Relaxed structures: amorphous Al69Ti24Hf7 oxide

A learned potential made each cell by melting and quenching, and DFT then relaxed it at 0 K.

A cell of the glass, with its volume free (Al26Hf2O61Ti9), relaxed in r2SCAN+rVV10:
98
Lattice="10.3153 0 0 0 10.3153 0 0 0 10.3153" pbc="T T T"
O 9.689 4.959 0.017
O 6.263 0.769 0.275
O 4.988 8.775 0.364
O 9.083 0.859 0.524
O 7.593 3.661 0.654
Al 1.693 6.496 0.915
O 4.202 3.872 1.033
O 3.758 1.297 1.152
Al 4.917 10.31 1.309
Al 7.587 0.206 1.352
O 3.412 6.468 1.429
O 1.355 0.621 1.525
Al 5.034 5.37 1.502
O 8.483 8.902 1.477
O 0.2 3.114 1.577
O 1.016 8.209 1.617
O 8.38 6.132 1.722
Al 4.308 7.904 1.703
Al 9.766 4.749 1.803
Ti 10.06 1.459 1.954
Al 4.031 2.6 2.234
O 0.847 5.709 2.306
Al 7.445 3.372 2.351
O 5.589 6.925 2.408
O 3.627 9.323 2.432
O 6.237 10.062 2.525
O 7.834 1.643 2.574
O 6.063 4.41 2.733
Al 8.331 7.623 2.678
Hf 1.719 9.551 3.049
O 2.731 2.936 3.335
O 8.876 4.043 3.271
O 10.158 0.248 3.462
O 5.332 2.228 3.506
Al 0.82 6.569 3.823
Al 6.545 0.878 3.865
O 9.62 7.423 3.89
O 7.281 7.802 4.134
Ti 5.751 6.627 4.215
O 4.34 5.282 4.348
O 2.01 7.804 4.319
O 2.346 0.443 4.648
Ti 5.36 3.87 4.613
Al 9.818 3.809 4.747
Ti 2.405 2.215 4.889
O 0.516 2.393 4.981
O 0.557 5.224 4.996
O 6.796 5.275 4.978
O 7.927 1.137 5.087
O 5.562 0.109 5.156
Ti 9.755 0.537 5.336
O 4.687 7.654 5.299
Al 8.625 7.904 5.419
O 9.858 9.168 5.766
O 3.801 3.134 5.883
Al 2.926 7.828 5.869
O 8.737 3.685 6.15
O 6.295 3.116 6.285
Ti 5.532 9.174 6.31
O 8.946 6.406 6.476
O 7.374 8.584 6.55
Al 7.866 2.129 6.615
Ti 7.529 5.036 6.729
Al 0.356 5.833 6.658
O 1.837 6.839 6.87
O 9.444 1.209 7.045
O 3.666 9.021 6.96
Al 4.748 3.671 7.33
O 5.72 5.253 7.307
O 0.812 4.845 7.988
O 5.791 10.091 8.062
O 5.852 7.694 8.331
Al 7.407 8.559 8.347
O 7.391 1.999 8.385
O 3.656 4.797 8.374
O 7.887 4.723 8.55
Al 2.11 6.077 8.598
Al 5.03 6.155 8.709
Al 9.617 0.864 8.821
O 4.739 2.629 8.786
Ti 4.249 8.891 8.844
O 8.649 9.669 8.89
Al 5.862 1.291 8.98
O 3.528 7.159 8.998
O 9.798 2.622 9.131
O 3.367 10.31 9.35
Al 8.202 3.203 9.422
O 8.349 7.352 9.432
O 0.747 10.278 9.419
Al 0.673 3.873 9.534
O 2.025 2.57 9.646
O 0.967 7.213 9.647
Al 3.41 3.655 9.77
Al 2.176 0.905 10.243
O 2.01 4.999 10.18
Ti 7.916 5.79 10.222
Hf 10.032 8.677 10.227
O 5.908 5.759 10.262

A cell of the glass, with its volume free (Al26Hf3O63Ti9), relaxed in r2SCAN+rVV10:
101
Lattice="10.3005 0 0 0 10.3005 0 0 0 10.3005" pbc="T T T"
O 1.757 0.377 0.012
Ti 8.65 7.689 0.227
Al 7.506 1.552 0.335
O 3.471 2.457 0.326
O 2.967 4.974 0.504
Ti 4.631 3.711 0.637
Ti 9.166 4.694 0.625
O 1.966 7.645 0.589
O 4.348 9.245 0.637
Al 3.484 6.667 0.735
O 7.166 8.605 0.665
Al 0.215 0.255 0.844
O 5.36 6.052 0.91
O 6.067 2.56 0.997
O 9.819 6.445 1.221
O 9.872 8.932 1.204
O 0.382 3.777 1.532
O 7.314 0.642 1.94
Ti 2.186 4.286 2.018
O 8.214 4.522 2.146
Al 3.932 9.265 2.342
O 0.28 1.078 2.41
O 3.852 7.285 2.436
Hf 0.763 7.628 2.377
Al 7.318 9.152 2.382
Al 5.922 1.636 2.498
O 4.077 3.895 2.521
Al 5.713 6.856 2.493
O 7.495 7.184 2.709
O 2.161 9.344 2.685
O 1.956 5.861 2.81
O 4.483 0.679 3.033
Al 0.06 2.748 2.974
O 5.638 8.728 2.95
Al 8.453 5.83 3.296
O 1.712 3.036 3.536
O 6.218 2.869 3.694
Al 1.115 0.079 3.766
O 9.979 6.427 3.826
O 10.236 8.989 3.827
O 5.4 5.833 3.983
Al 3.285 6.563 4.085
Al 4.807 3.989 4.218
O 7.577 9.553 4.157
O 9.33 3.124 4.309
Al 7.578 3.316 4.735
Al 4.056 0.916 4.762
O 7.802 5.136 4.836
Al 5.841 8.867 4.763
O 3.274 4.97 4.932
O 1.8 7.412 4.946
O 4.186 8.051 4.911
O 2.542 0.032 5.059
O 0.001 0.784 5.052
O 3.868 2.587 5.12
Al 2.331 3.479 5.107
Ti 9.093 9.643 5.147
Al 0.169 6.845 5.455
O 5.431 0.122 5.586
O 7.859 1.88 5.736
Al 2.766 8.699 5.711
O 5.852 4.015 5.849
Ti 6.334 5.869 5.781
O 6.655 7.706 5.787
Al 9.719 2.242 6.055
O 9.327 8.056 6.128
O 1.091 3.121 6.252
Al 6.737 0.887 6.601
O 0.117 5.644 6.689
O 7.858 9.839 6.98
O 5.041 5.934 7.241
Al 7.674 8.033 7.297
O 2.887 8.188 7.352
O 9.724 1.15 7.537
Ti 4.851 3.42 7.518
O 9.181 3.486 7.451
O 7.573 6.109 7.482
O 5.842 2.008 7.577
Al 9.085 5.228 7.742
Al 3.513 6.618 7.728
O 2.507 5.254 7.823
O 3.264 2.713 7.902
Ti 1.157 4.155 7.891
Al 9.435 9.923 8.348
O 6.153 8.199 8.432
O 0.734 9.231 8.39
O 3.775 0.125 8.74
O 8.753 8.274 8.79
Al 9.589 2.32 8.868
O 1.044 2.656 9.091
O 5.344 4.267 9.191
O 10.149 5.019 9.165
Hf 6.001 6.239 9.208
Al 2.634 1.66 9.279
Hf 2.364 8.952 9.33
O 3.981 7.106 9.364
O 6.58 0.569 9.502
Ti 5.366 9.624 9.456
O 9.237 0.708 9.954
O 8.473 3.016 10.123
O 7.84 6.001 10.059

A cell of the glass, with its volume free (Al26Hf2O61Ti9), relaxed in r2SCAN+rVV10:
98
Lattice="10.3619 0 0 0 10.3619 0 0 0 10.3619" pbc="T T T"
O 0.396 6.943 0.088
Al 9.629 3.668 0.225
Al 10.106 0.934 0.304
O 1.123 4.254 0.463
Ti 8.913 6.622 0.515
O 2.766 7.069 0.623
O 8.826 2.095 0.842
Al 7.024 2.301 0.818
Al 2.292 2.825 0.931
O 5.476 8.043 0.947
Al 6.366 9.617 0.971
O 3.315 0.278 1.213
Hf 1.074 8.511 1.214
O 5.938 1.006 1.31
O 0.216 0.005 1.746
O 4.639 5.774 1.738
O 7.502 6.265 1.702
O 9.327 4.532 1.858
O 6.618 3.578 1.994
O 9.562 7.959 1.954
Al 4.403 1.32 2.1
O 3.793 2.991 2.115
O 1.099 2.564 2.305
Al 5.996 6.96 2.342
Al 3.127 6.601 2.404
Al 0.612 4.275 2.462
O 7.161 9.305 2.516
O 1.861 5.44 2.685
Al 7.712 4.791 2.768
Al 5.058 4.164 2.85
O 2.167 8.105 2.899
Ti 0.517 1.042 3.368
O 4.677 0.432 3.581
O 6.173 5.573 3.603
Ti 8.761 8.735 3.574
O 5.44 7.922 3.792
Al 5.969 9.593 3.997
O 9.453 1.808 4.056
O 3.628 6.116 4.136
O 0.469 4.309 4.237
O 0.066 9.435 4.172
O 8.504 7.209 4.379
O 1.902 1.195 4.507
O 5.037 3.44 4.45
O 8.26 4.411 4.455
Al 1.519 8.477 4.522
Ti 1.969 5.382 4.704
Al 9.547 3.32 4.906
Al 5.219 6.525 4.93
O 7.529 9.751 4.866
Al 3.602 0.49 5.003
O 1.149 6.96 5.413
O 2.778 9.311 5.371
Al 8.113 5.868 5.463
O 2.707 4.255 5.831
Al 4.236 3.333 5.922
O 5.155 9.994 5.866
O 3.531 1.756 6.232
O 6.551 6.077 6.185
O 4.502 7.227 6.438
Al 6.825 9.987 6.449
O 10.263 3.072 6.481
Ti 1.619 2.053 6.659
O 9.393 5.823 6.671
Al 0.421 7.024 7.13
Hf 3.605 8.866 7.209
O 1.241 0.49 7.388
O 7.839 3.747 7.379
O 7.759 0.676 7.472
O 6.877 8.532 7.472
O 4.877 3.708 7.569
Al 5.89 7.026 7.6
O 9.74 8.406 7.641
O 1.818 8.129 7.684
Ti 9.809 4.408 7.883
O 2.024 3.076 8.02
O 0.877 5.615 8.244
Al 8.083 2.182 8.269
Al 6.418 4.185 8.348
Al 0.67 9.459 8.326
O 3.889 0.001 8.516
Al 3.508 3.639 8.721
Ti 8.196 9.21 8.734
O 4.586 7.828 8.804
O 9.624 2.783 8.96
O 6.011 5.792 8.956
O 9.691 10.248 9.333
O 3.342 5.24 9.444
O 6.835 2.817 9.482
O 9.015 5.073 9.662
O 8.102 7.686 9.776
Ti 2.866 0.602 9.851
Al 1.68 5.804 9.913
O 1.633 9.46 9.879
O 7.204 10.096 9.925
O 3.592 2.48 10.02
Ti 4.544 6.689 10.136
O 1.29 1.663 10.298
